Relaxed surfaces of Ti5O4Te2Tl (P4/mmm)

Miller indices refer to the conventional cell with roughly a = 4.1 Å, c = 12.4 Å. A slab's termination, or an adsorbate's site, needn't be the most stable one. Unless it was free, the lattice is the bulk crystal's, which may come from another functional.

A (103) slab (16 O, 8 Te, 20 Ti and 4 Tl atoms), relaxed in r2SCAN with the first 27 atoms held:
48
Lattice="4.0588 0 0 0 17.4359 0 0 0 29.1659" pbc="T T F"
O 0 7.515 11.645
Ti 2.029 10.355 11.581
Ti 2.029 4.675 11.71
Ti 0 8.937 13.033
Te 0 11.846 13.036
O 2.029 3.189 13.095
Ti 0 6.098 13.098
O 2.029 6.098 13.098
O 2.029 9.006 13.101
Tl 2.029 14.816 13.098
Te 0 0.35 13.16
Ti 0 3.258 13.163
Ti 2.029 7.52 14.486
Ti 2.029 1.841 14.615
O 0 4.681 14.551
Ti 0 6.103 15.938
Te 0 9.011 15.941
O 2.029 0.355 16.001
Ti 0 3.263 16.003
O 2.029 3.263 16.003
O 2.029 6.172 16.006
Tl 2.029 11.981 16.003
Ti 0 0.424 16.068
Te 0 14.951 16.065
Ti 2.029 4.686 17.391
O 0 1.846 17.456
Ti 2.029 16.442 17.52
Te 0 7.602 7.344
Ti 2.029 7.516 9.009
O 2.029 9.211 10.001
O 2.029 5.982 10.132
Te 0 3.23 10.164
Ti 0 8.847 10.2
Ti 0 6.102 10.275
Tl 2.029 0.725 10.47
Tl 2.029 8.628 18.639
O 2.029 14.921 18.833
Ti 0 0.379 18.902
O 2.029 0.428 18.874
Ti 0 3.228 18.866
O 2.029 3.322 18.896
Te 0 6.138 18.899
Ti 0 15.163 18.972
Ti 2.029 1.798 20.301
O 0 16.394 20.359
Ti 0 0.392 21.609
Te 0 3.202 21.742
O 2.029 0.442 21.783

A (102) slab (16 O, 8 Te, 20 Ti and 4 Tl atoms), relaxed in r2SCAN with the first 24 atoms held:
48
Lattice="4.0588 0 0 0 14.8876 0 0 0 29.9641" pbc="T T F"
O 0 7.142 11.889
Tl 2.029 14.585 11.889
Te 0 11.661 12.407
Ti 2.029 4.369 12.506
Ti 0 8.807 12.972
O 2.029 8.888 13.025
Ti 0 6.035 13.59
O 2.029 6.035 13.59
O 2.029 3.182 14.155
Ti 0 3.263 14.207
Ti 2.029 7.701 14.673
Te 0 0.409 14.772
O 0 4.928 15.291
Tl 2.029 12.372 15.291
Te 0 9.447 15.809
Ti 2.029 2.156 15.908
Ti 0 6.594 16.374
O 2.029 6.675 16.427
Ti 0 3.822 16.992
O 2.029 3.822 16.992
Ti 0 1.049 17.61
O 2.029 0.969 17.557
Ti 2.029 5.488 18.076
Te 0 13.084 18.175
O 2.029 7.661 7.354
Ti 0 7.817 7.537
Te 0 4.959 7.837
O 0 9.437 8.466
Tl 2.029 2.569 8.678
Ti 2.029 6.655 9.09
Ti 0 10.913 9.619
O 2.029 11.164 9.676
Ti 0 8.291 10.164
O 2.029 8.257 10.216
O 2.029 5.374 10.721
Ti 0 5.521 10.793
Ti 2.029 9.92 11.255
Te 0 2.585 11.358
Tl 2.029 9.837 18.525
O 0 2.682 18.696
Ti 2.029 14.823 19.109
Te 0 7.181 19.283
Ti 0 4.347 19.761
O 2.029 4.461 19.867
Ti 0 1.62 20.333
O 2.029 1.279 20.566
Ti 2.029 3.145 21.235
Te 0 3.362 22.892

A (203) slab (24 O, 12 Te, 30 Ti and 6 Tl atoms), relaxed in r2SCAN with the first 36 atoms held:
72
Lattice="4.0588 0 0 0 27.7712 0 0 0 28.3421" pbc="T T F"
Ti 0 12.112 11.83
Ti 2.029 25.998 11.83
Tl 2.029 2.939 11.871
Ti 2.029 7.65 11.911
O 2.029 12.199 11.872
O 2.029 21.45 11.869
Ti 0 21.536 11.911
Te 0 0.099 12.744
Ti 0 9.437 12.783
O 2.029 9.437 12.783
Te 0 18.774 12.822
O 0 23.322 12.783
O 2.029 6.674 13.693
Ti 0 6.761 13.735
Ti 2.029 11.223 13.654
Tl 2.029 15.934 13.695
Ti 2.029 20.646 13.735
Ti 0 25.108 13.654
O 2.029 25.195 13.696
Te 0 3.998 14.646
O 0 8.547 14.607
Te 0 13.095 14.568
Ti 0 22.432 14.607
O 2.029 22.432 14.607
Tl 2.029 1.159 15.519
Ti 0 10.333 15.478
O 2.029 10.419 15.52
O 2.029 19.67 15.517
Ti 2.029 24.218 15.478
Ti 2.029 5.871 15.559
Ti 0 19.756 15.559
Ti 0 7.657 16.431
O 2.029 7.657 16.431
O 0 21.543 16.431
Te 0 26.091 16.392
Te 0 16.994 16.47
Te 0 9.076 6.851
Ti 2.029 9.522 8.467
O 2.029 11.445 8.887
Te 0 21.17 8.911
Ti 0 11.168 9.196
O 2.029 8.418 10.006
Ti 0 8.53 10.12
Ti 2.029 12.945 10.143
Tl 2.029 18.402 10.068
Ti 2.029 22.435 10.253
Te 0 14.806 10.36
O 2.029 24.404 10.605
O 0 10.343 10.947
Te 0 5.793 10.961
Ti 0 24.163 11.046
Tl 2.029 13.796 17.212
O 2.029 4.853 17.293
Ti 0 5.123 17.33
Ti 2.029 9.411 17.311
Ti 0 23.284 17.322
Ti 2.029 18.861 17.393
O 2.029 23.439 17.361
O 2.029 20.636 18.226
O 0 6.736 18.27
Te 0 11.25 18.282
Ti 0 20.612 18.275
Ti 0 8.466 18.994
Tl 2.029 26.473 19.043
O 2.029 17.828 19.112
Ti 0 18.068 19.137
Ti 2.029 22.368 19.138
O 2.029 8.629 19.16
O 0 19.681 20.097
Te 0 24.201 20.177
Ti 0 21.399 20.827
O 2.029 21.581 20.986

A (203) slab (36 O, 18 Te, 45 Ti and 9 Tl atoms), relaxed in r2SCAN with the first 36 atoms held:
108
Lattice="4.0588 0 0 0 27.7712 0 0 0 33.814" pbc="T T F"
Te 0 3.998 14.646
O 0 8.547 14.607
Te 0 13.095 14.568
Ti 0 22.432 14.607
O 2.029 22.432 14.607
Tl 2.029 1.159 15.519
Ti 0 10.333 15.478
O 2.029 10.419 15.52
O 2.029 19.67 15.517
Ti 2.029 24.218 15.478
Ti 2.029 5.871 15.559
Ti 0 19.756 15.559
Ti 0 7.657 16.431
O 2.029 7.657 16.431
O 0 21.543 16.431
Te 0 26.091 16.392
Te 0 16.994 16.47
O 2.029 4.894 17.341
Ti 2.029 9.443 17.302
Tl 2.029 14.155 17.343
Ti 0 23.329 17.302
O 2.029 23.415 17.344
Ti 0 4.981 17.383
Ti 2.029 18.867 17.383
Te 0 11.316 18.216
Te 0 2.219 18.294
O 0 6.767 18.255
Ti 0 20.653 18.255
O 2.029 20.653 18.255
Ti 0 8.553 19.126
Ti 2.029 22.439 19.126
Ti 2.029 4.091 19.207
O 2.029 8.64 19.168
O 2.029 17.89 19.165
Ti 0 17.977 19.207
Tl 2.029 27.151 19.167
Te 0 9.03 6.919
Ti 2.029 9.54 8.504
O 2.029 11.463 8.923
Te 0 21.167 8.914
Ti 0 11.187 9.237
O 2.029 8.425 10.035
Tl 2.029 18.488 10.023
Ti 0 8.549 10.116
Ti 2.029 12.951 10.195
Ti 2.029 22.429 10.283
Te 0 14.83 10.417
O 2.029 24.383 10.636
Te 0 5.789 10.926
O 0 10.358 10.977
Ti 0 24.194 11.063
Ti 2.029 7.616 11.92
Ti 0 12.142 11.869
O 2.029 12.218 11.934
O 2.029 21.431 11.893
Ti 0 21.544 11.906
Te 0 27.678 11.914
Tl 2.029 3.223 11.964
Ti 2.029 25.871 11.951
Ti 0 9.422 12.79
O 2.029 9.439 12.772
Te 0 18.746 12.757
O 0 23.336 12.783
Tl 2.029 15.78 13.299
O 2.029 6.655 13.684
Ti 0 6.765 13.724
Ti 2.029 11.21 13.687
Ti 0 25.124 13.665
O 2.029 25.222 13.726
Ti 2.029 20.628 13.755
Te 0 24.323 20.041
Ti 0 5.88 20.074
O 2.029 5.868 20.091
O 0 19.753 20.082
Te 0 15.177 20.208
Tl 2.029 12.275 20.774
O 2.029 3.089 20.979
Ti 0 3.196 21.042
Ti 2.029 7.644 20.957
Ti 0 21.514 20.965
O 2.029 21.643 20.998
Ti 2.029 17.088 21.065
O 0 4.964 21.91
Te 0 9.548 21.882
Ti 0 18.848 21.937
O 2.029 18.874 21.883
Te 0 0.383 22.004
Tl 2.029 25.001 22.67
Ti 0 6.711 22.792
O 2.029 6.859 22.848
O 2.029 16.092 22.813
Ti 0 16.33 22.84
Ti 2.029 20.62 22.791
Ti 2.029 2.278 22.872
O 2.029 4.063 23.701
Ti 0 4.038 23.763
O 0 17.954 23.771
Te 0 22.459 23.764
Tl 2.029 9.911 24.532
Ti 0 19.689 24.48
O 2.029 1.273 24.611
Ti 0 1.497 24.633
Ti 2.029 5.793 24.623
O 2.029 19.844 24.64
O 0 3.116 25.584
Te 0 7.631 25.654
Ti 0 4.834 26.308
O 2.029 5.014 26.468

A (203) slab (24 O, 12 Te, 30 Ti and 6 Tl atoms), relaxed in r2SCAN with the first 36 atoms held:
72
Lattice="4.0588 0 0 0 27.7712 0 0 0 28.3421" pbc="T T F"
O 0 8.547 11.911
Te 0 13.095 11.872
Ti 0 22.432 11.911
O 2.029 22.432 11.911
Te 0 3.998 11.951
Tl 2.029 1.159 12.823
Ti 0 10.333 12.783
O 2.029 10.419 12.825
O 2.029 19.67 12.822
Ti 2.029 24.218 12.783
Ti 2.029 5.871 12.864
Ti 0 19.756 12.864
Ti 0 7.657 13.735
O 2.029 7.657 13.735
O 0 21.543 13.735
Te 0 26.091 13.696
Te 0 16.994 13.774
O 2.029 4.894 14.646
Ti 2.029 9.443 14.607
Tl 2.029 14.155 14.647
Ti 0 23.329 14.607
O 2.029 23.415 14.649
Ti 0 4.981 14.688
Ti 2.029 18.867 14.688
Te 0 11.316 15.52
Te 0 2.219 15.598
O 0 6.767 15.559
Ti 0 20.653 15.559
O 2.029 20.653 15.559
Ti 0 8.553 16.431
Ti 2.029 22.439 16.431
Ti 2.029 4.091 16.512
O 2.029 8.64 16.473
O 2.029 17.89 16.47
Ti 0 17.977 16.512
Tl 2.029 27.151 16.471
O 2.029 8.501 7.376
Ti 0 8.608 7.524
Te 0 5.896 8.285
O 0 10.362 8.257
Ti 2.029 7.681 9.214
Ti 0 11.977 9.182
O 2.029 12.232 9.225
O 2.029 21.458 9.18
Ti 0 21.617 9.341
O 2.029 9.439 10.122
Ti 0 9.474 10.083
Te 0 18.837 10.06
O 0 23.348 10.072
Ti 2.029 11.219 10.949
O 2.029 6.69 11.026
Ti 0 6.761 11.023
Ti 2.029 20.679 11.03
Ti 0 24.962 11.003
Tl 2.029 16.285 11.125
O 2.029 25.233 11.052
Ti 0 5.928 17.297
O 0 19.741 17.398
Te 0 24.319 17.449
O 2.029 5.682 17.742
Ti 2.029 7.653 18.089
Te 0 15.36 18.185
Ti 2.029 17.175 18.213
Tl 2.029 11.593 18.322
Ti 0 21.507 18.278
O 2.029 21.64 18.312
Ti 0 18.856 19.117
Te 0 8.93 19.439
O 2.029 18.647 19.541
Ti 2.029 20.592 19.898
Tl 2.029 24.251 20.259
Te 0 21.799 21.34

A (203) slab (36 O, 18 Te, 45 Ti and 9 Tl atoms), relaxed in r2SCAN with the first 36 atoms held:
108
Lattice="4.0588 0 0 0 27.7712 0 0 0 33.814" pbc="T T F"
O 2.029 4.894 14.646
Ti 2.029 9.443 14.607
Tl 2.029 14.155 14.647
Ti 0 23.329 14.607
O 2.029 23.415 14.649
Ti 0 4.981 14.688
Ti 2.029 18.867 14.688
Te 0 11.316 15.52
Te 0 2.219 15.598
O 0 6.767 15.559
Ti 0 20.653 15.559
O 2.029 20.653 15.559
Ti 0 8.553 16.431
Ti 2.029 22.439 16.431
Ti 2.029 4.091 16.512
O 2.029 8.64 16.473
O 2.029 17.89 16.47
Ti 0 17.977 16.512
Tl 2.029 27.151 16.471
Te 0 24.311 17.344
Ti 0 5.877 17.383
O 2.029 5.877 17.383
Te 0 15.214 17.422
O 0 19.763 17.383
O 2.029 3.115 18.294
Ti 0 3.201 18.336
Ti 2.029 7.663 18.255
Tl 2.029 12.375 18.295
Ti 2.029 17.087 18.336
Ti 0 21.549 18.255
O 2.029 21.636 18.297
Te 0 0.439 19.246
O 0 4.987 19.207
Te 0 9.536 19.168
Ti 0 18.873 19.207
O 2.029 18.873 19.207
O 2.029 8.495 7.367
Ti 0 8.603 7.517
O 0 10.351 8.246
Te 0 5.895 8.288
Ti 2.029 7.686 9.204
Ti 0 11.978 9.155
O 2.029 12.213 9.187
O 2.029 21.464 9.179
Ti 0 21.621 9.336
O 2.029 9.444 10.121
Ti 0 9.476 10.075
Te 0 18.849 10.053
O 0 23.352 10.053
Ti 2.029 11.236 10.937
O 2.029 6.705 11.017
Ti 0 6.78 11.024
Ti 2.029 20.686 11.025
Ti 0 24.982 10.98
O 2.029 25.209 11.006
Tl 2.029 16.293 11.139
Te 0 13.136 11.787
Te 0 4.024 11.922
O 0 8.56 11.919
O 2.029 22.432 11.936
Ti 0 22.457 11.882
Ti 0 10.337 12.771
O 2.029 10.444 12.837
O 2.029 19.662 12.818
Ti 0 19.79 12.848
Ti 2.029 24.222 12.755
Tl 2.029 1.493 12.935
Ti 2.029 5.864 12.858
Te 0 26.119 13.612
Ti 0 7.665 13.744
O 2.029 7.66 13.735
O 0 21.551 13.734
Te 0 16.98 13.772
Ti 2.029 2.319 20.124
Ti 0 6.762 20.077
O 2.029 16.082 20.091
Ti 2.029 20.677 20.059
O 2.029 6.892 20.156
Ti 0 16.182 20.154
Tl 2.029 25.449 20.274
Ti 0 4.102 21.012
O 2.029 4.09 21.048
O 0 17.969 21.034
Te 0 22.568 21.064
Tl 2.029 10.49 21.755
O 2.029 1.296 21.875
Ti 0 1.392 21.941
Ti 2.029 5.892 21.901
Te 0 13.6 21.886
Ti 2.029 15.431 21.865
Ti 0 19.759 21.909
O 2.029 19.879 21.923
O 0 3.159 22.838
Ti 0 17.116 22.756
Te 0 7.757 22.945
O 2.029 16.922 23.182
Ti 2.029 18.877 23.531
Ti 2.029 0.586 23.623
Te 0 26.529 23.575
Ti 0 4.918 23.743
O 2.029 5.062 23.769
Tl 2.029 22.827 23.799
Ti 0 2.263 24.548
Te 0 20.13 24.908
O 2.029 2.046 24.965
Ti 2.029 3.988 25.341
Tl 2.029 7.655 25.737
Te 0 5.17 26.797

A (101) slab (12 O, 6 Te, 15 Ti and 3 Tl atoms), relaxed in r2SCAN with the first 15 atoms held:
36
Lattice="4.0588 0 0 0 13.1232 0 0 0 26.2531" pbc="T T F"
Te 0 1.36 11.183
O 2.029 8.003 11.21
Ti 0 8.095 11.24
O 0 9.985 11.854
Te 0 5.486 12.525
Ti 0 11.875 12.469
O 2.029 11.966 12.499
Ti 2.029 7.467 13.17
Tl 2.029 2.796 13.784
Ti 0 9.357 13.784
O 2.029 9.357 13.784
Ti 2.029 11.247 14.399
Te 0 0.105 15.043
O 2.029 6.748 15.07
Ti 0 6.84 15.099
O 2.029 9.281 7.359
Ti 0 9.465 7.495
O 0 11.28 7.969
Te 0 6.804 8.587
O 2.029 0.139 8.678
Ti 0 13.013 8.683
Ti 2.029 8.761 9.297
Ti 0 10.632 9.906
Tl 2.029 4.429 9.996
O 2.029 10.613 9.954
Ti 2.029 12.491 10.526
O 0 8.725 15.727
Ti 0 10.61 16.347
O 2.029 10.727 16.355
Ti 2.029 6.329 16.91
Te 0 4.551 17.188
Ti 0 8.105 17.55
Tl 2.029 0.787 17.788
O 2.029 7.986 18.008
Ti 2.029 9.972 18.092
Te 0 11.471 19.237

A (201) slab (24 O, 12 Te, 30 Ti and 6 Tl atoms), relaxed in r2SCAN with the first 26 atoms held:
72
Lattice="4.0588 0 0 0 25.2873 0 0 0 26.3705" pbc="T T F"
Te 0 15.684 11.008
Tl 2.029 5.182 11.356
Te 0 19.966 11.704
O 2.029 9.284 12.023
Ti 0 9.379 12.039
Ti 2.029 22.023 12.039
O 0 11.341 12.358
Ti 0 23.984 12.358
O 2.029 23.984 12.358
Ti 2.029 0.659 12.677
Ti 0 13.302 12.677
O 2.029 13.397 12.692
Te 0 2.715 13.011
Tl 2.029 17.5 13.359
Te 0 6.997 13.707
Ti 2.029 9.053 14.042
O 2.029 21.602 14.026
Ti 0 21.697 14.042
Ti 0 11.015 14.361
O 2.029 11.015 14.361
O 0 23.659 14.361
Ti 0 0.333 14.68
O 2.029 0.428 14.695
Ti 2.029 12.976 14.68
Te 0 15.033 15.014
Tl 2.029 4.53 15.362
Te 0 21.116 7.259
Tl 2.029 5.753 7.639
O 2.029 9.941 8.011
O 2.029 24.72 7.973
Ti 0 10.185 8.122
Ti 2.029 22.738 8.2
O 0 12.04 8.314
Te 0 3.061 8.376
Ti 0 24.648 8.45
O 2.029 14.092 8.72
Ti 2.029 1.239 8.82
Ti 0 13.867 8.774
Tl 2.029 18.939 9.139
Te 0 7.656 9.596
Ti 2.029 9.748 10.011
O 2.029 22.241 10.026
Ti 0 22.373 10.021
Ti 0 11.677 10.329
O 0 24.331 10.345
O 2.029 11.671 10.381
Ti 0 1.005 10.673
O 2.029 1.112 10.704
Ti 2.029 13.62 10.665
Te 0 19.333 15.819
O 2.029 8.585 16.016
Ti 0 8.739 16.035
Ti 2.029 21.399 16.076
O 2.029 23.351 16.339
O 0 10.701 16.378
Ti 0 23.341 16.387
Ti 2.029 0.004 16.693
Ti 0 12.666 16.694
O 2.029 12.77 16.685
Te 0 2.046 17.044
Tl 2.029 16.195 17.545
Ti 2.029 8.567 17.909
O 2.029 20.979 18.039
Ti 0 21.203 17.998
Ti 0 10.353 18.273
O 0 23.036 18.399
Ti 2.029 12.33 18.523
Ti 0 24.906 18.577
Te 0 7.071 18.717
O 2.029 10.368 18.718
O 2.029 25.093 18.685
Te 0 14.021 19.379

A (201) slab (24 O, 12 Te, 30 Ti and 6 Tl atoms), relaxed in r2SCAN with the first 30 atoms held:
72
Lattice="4.0588 0 0 0 25.2873 0 0 0 27.7065" pbc="T T F"
O 0 11.341 11.691
Ti 0 23.984 11.691
O 2.029 23.984 11.691
Ti 2.029 0.659 12.01
Ti 0 13.302 12.01
O 2.029 13.397 12.025
Te 0 2.715 12.344
Tl 2.029 17.5 12.692
Te 0 6.997 13.04
Ti 2.029 9.053 13.375
O 2.029 21.602 13.359
Ti 0 21.697 13.375
Ti 0 11.015 13.694
O 2.029 11.015 13.694
O 0 23.659 13.694
Ti 0 0.333 14.013
O 2.029 0.428 14.028
Ti 2.029 12.976 14.013
Te 0 15.033 14.347
Tl 2.029 4.53 14.695
Te 0 19.315 15.043
O 2.029 8.633 15.362
Ti 0 8.728 15.378
Ti 2.029 21.371 15.378
O 0 10.689 15.697
Ti 0 23.333 15.697
O 2.029 23.333 15.697
Ti 2.029 0.007 16.016
Ti 0 12.651 16.016
O 2.029 12.746 16.031
O 2.029 9.918 7.359
Ti 0 10.112 7.468
O 0 11.982 7.629
Ti 0 13.804 8.043
O 2.029 14.058 8.007
Te 0 7.675 8.962
Tl 2.029 18.107 8.964
O 2.029 22.26 9.338
Ti 2.029 9.726 9.356
Ti 0 22.491 9.458
Ti 0 11.671 9.652
O 2.029 11.66 9.708
O 0 24.349 9.661
Ti 2.029 13.6 9.967
Ti 0 0.878 10.106
O 2.029 1.128 10.062
Te 0 15.701 10.228
Tl 2.029 5.557 10.72
Te 0 19.99 10.92
Ti 0 9.408 11.348
Ti 2.029 22.063 11.343
O 2.029 9.262 11.37
Te 0 2.106 16.427
Ti 2.029 8.517 17.246
O 2.029 20.938 17.341
Ti 0 21.008 17.364
Ti 0 10.363 17.598
Tl 2.029 16.648 17.589
O 0 22.982 17.701
Te 0 6.817 17.82
Ti 2.029 12.305 17.858
Ti 0 24.946 18.041
O 2.029 25.065 18.03
O 2.029 10.325 18.068
Te 0 13.935 18.756
Tl 2.029 3.109 19.013
Ti 2.029 20.757 19.217
Te 0 18.952 19.568
Ti 0 22.656 19.59
Ti 2.029 24.55 19.856
O 2.029 22.567 20.065
Te 0 0.859 20.812

A (201) slab (36 O, 18 Te, 45 Ti and 9 Tl atoms), relaxed in r2SCAN with the first 26 atoms held:
108
Lattice="4.0588 0 0 0 25.2873 0 0 0 33.7158" pbc="T T F"
Tl 2.029 4.53 14.695
Te 0 19.315 15.043
O 2.029 8.633 15.362
Ti 0 8.728 15.378
Ti 2.029 21.371 15.378
O 0 10.689 15.697
Ti 0 23.333 15.697
O 2.029 23.333 15.697
Ti 2.029 0.007 16.016
Ti 0 12.651 16.016
O 2.029 12.746 16.031
Te 0 2.064 16.35
Tl 2.029 16.848 16.698
Te 0 6.345 17.047
Ti 2.029 8.402 17.381
Ti 0 21.046 17.381
O 2.029 20.951 17.366
Ti 0 10.363 17.7
O 2.029 10.363 17.7
O 0 23.007 17.7
Ti 2.029 12.325 18.019
Ti 0 24.969 18.019
O 2.029 25.064 18.034
Te 0 14.381 18.353
Tl 2.029 3.879 18.702
Te 0 18.663 19.05
O 2.029 9.929 7.344
Ti 0 10.121 7.454
O 0 11.993 7.617
Ti 0 13.811 8.04
O 2.029 14.067 8.004
Te 0 7.685 8.945
Tl 2.029 18.103 8.989
Ti 2.029 9.727 9.338
O 2.029 22.245 9.335
Ti 0 22.475 9.449
Ti 0 11.678 9.635
O 0 24.333 9.625
O 2.029 11.664 9.701
O 2.029 1.095 10.014
Ti 2.029 13.608 9.958
Ti 0 0.875 10.062
Te 0 15.708 10.231
Tl 2.029 5.563 10.735
Te 0 19.984 10.931
O 2.029 9.278 11.349
Ti 2.029 22.061 11.336
Ti 0 9.404 11.352
Ti 0 23.993 11.638
O 0 11.345 11.678
O 2.029 23.988 11.704
Ti 2.029 0.651 11.973
Ti 0 13.28 11.997
O 2.029 13.422 12.009
Te 0 2.72 12.245
Tl 2.029 17.477 12.811
Te 0 6.991 13.038
O 2.029 21.586 13.345
Ti 2.029 9.066 13.371
Ti 0 21.729 13.367
Ti 0 11.02 13.701
O 2.029 11.02 13.683
O 0 23.664 13.68
Ti 0 0.322 13.991
O 2.029 0.436 14.024
Ti 2.029 12.977 14.006
Te 0 15.034 14.335
O 2.029 7.959 19.35
Ti 0 8.058 19.374
Ti 2.029 20.721 19.351
O 0 10.031 19.696
Ti 0 22.687 19.679
O 2.029 22.689 19.708
Ti 0 11.996 20.009
O 2.029 12.123 20.047
Ti 2.029 24.679 19.997
Te 0 1.443 20.412
Tl 2.029 16.217 20.722
Te 0 5.626 21.058
Ti 2.029 7.71 21.324
O 2.029 20.282 21.331
Ti 0 20.392 21.364
Ti 0 9.702 21.664
O 2.029 9.696 21.694
O 0 22.364 21.691
Ti 2.029 11.671 21.994
Ti 0 24.345 22.014
O 2.029 24.418 22.001
Te 0 13.773 22.437
Ti 2.029 20.184 23.22
O 2.029 7.301 23.297
Ti 0 7.364 23.325
Tl 2.029 2.974 23.453
Ti 0 22.038 23.579
O 0 9.343 23.669
Te 0 18.483 23.78
Ti 2.029 23.974 23.832
Ti 0 11.307 24.026
O 2.029 11.426 24.006
O 2.029 21.994 24.045
Te 0 0.31 24.736
Tl 2.029 14.739 25.015
Ti 2.029 7.115 25.171
Te 0 5.334 25.54
Ti 0 9.005 25.554
Ti 2.029 10.898 25.829
O 2.029 8.918 26.026
Te 0 12.485 26.798

A (311) slab (36 O, 18 Te, 45 Ti and 9 Tl atoms), relaxed in r2SCAN with the first 46 atoms held:
108
Lattice="12.8352 0 0 -3.8506 12.5456 0 0 0 26.8196" pbc="T T F"
Ti 1.925 2.568 11.18
Ti 8.343 2.568 11.18
Te 6.418 9.021 11.162
O 1.925 0.591 11.384
O 8.343 0.591 11.384
Tl 0 6.864 11.384
Te 6.418 4.706 11.606
Ti -1.925 11.16 11.587
Ti 4.492 11.16 11.587
O 0 2.729 11.809
Ti 6.418 0.657 12.022
O 8.985 11.129 12.235
Te 2.567 9.153 12.439
Ti 4.492 2.699 12.457
Ti 10.91 2.699 12.457
O 4.492 0.722 12.66
O 10.91 0.722 12.66
Tl 8.985 6.995 12.66
Te 2.567 4.837 12.882
Ti 0.642 11.291 12.864
Ti 7.059 11.291 12.864
O 8.985 2.861 13.086
Ti 2.567 0.788 13.299
O 5.134 11.261 13.512
Ti 0.642 2.83 13.734
Ti 7.059 2.83 13.734
Te -1.284 9.284 13.715
O 0.642 0.854 13.937
O 7.059 0.854 13.937
Tl 5.134 7.126 13.937
Ti -3.209 11.422 14.141
Ti 3.209 11.422 14.141
Te -1.284 4.969 14.159
O 5.134 2.992 14.362
Ti 11.552 0.919 14.576
O 1.284 11.392 14.789
Ti 3.209 2.962 15.011
Ti 9.626 2.962 15.011
Te 7.701 9.415 14.992
O 3.209 0.985 15.214
O 9.626 0.985 15.214
Tl 1.284 7.258 15.214
Te 7.701 5.1 15.436
Ti -0.642 11.554 15.417
Ti 5.776 11.554 15.417
O 1.284 3.123 15.639
O 6.829 0.272 7.212
Ti 6.909 2.123 7.515
Te 5.116 4.152 7.494
Te 1.171 9.713 7.694
Ti 3.43 11.098 7.833
Te 0.984 3.167 8.201
Ti 5.123 0.14 8.311
O 3.13 0.277 8.578
Ti 9.487 2.127 8.618
O 7.681 10.655 8.557
Ti 3.445 2.262 8.691
O 9.683 0.305 8.76
Tl 7.832 6.808 8.986
Ti 5.958 10.968 9.042
O 7.681 2.427 9.25
Ti -0.773 10.924 9.239
Ti 1.33 0.571 9.525
O 3.933 10.881 9.635
Te -2.456 8.838 9.816
O 12.229 0.442 10.01
Ti 5.801 2.421 9.952
Te 10.274 4.472 10.04
O 5.761 0.433 10.117
Ti -0.704 2.383 10.084
Tl 3.911 6.323 10.149
Ti 1.962 11.011 10.244
Ti 8.457 10.977 10.214
O 3.865 2.64 10.519
Ti 10.268 0.525 10.747
O 0.026 10.979 10.963
Ti 7.72 1.086 15.865
O -2.616 11.486 16.079
Ti -0.728 3.118 16.295
Ti 5.717 3.118 16.323
Tl 10.3 7.502 16.283
Te 3.887 9.511 16.303
O 5.804 1.12 16.5
Te 3.845 5.455 16.522
O 12.149 1.169 16.607
Ti 2.005 11.672 16.657
Ti 8.257 11.749 16.772
O 10.211 3.33 16.865
Ti 3.911 1.109 17.136
O 6.39 11.584 17.338
Ti 8.363 3.13 17.438
Tl 6.383 7.65 17.504
Ti 2.325 3.27 17.578
O 8.412 1.284 17.812
Te -0.106 9.683 17.807
Ti -1.917 11.833 17.817
O 2.038 1.271 17.893
Ti 4.615 11.97 17.861
O 6.541 3.453 18.209
Ti 0.176 1.374 18.37
O 2.825 11.637 18.574
Te -0.075 4.046 18.831
Ti 4.92 2.93 18.994
Ti 1.065 11.822 19.039
O 4.639 1.108 19.164
O 3.322 3.751 19.186
Tl 2.429 6.142 19.384
Te 8.877 11.525 19.58
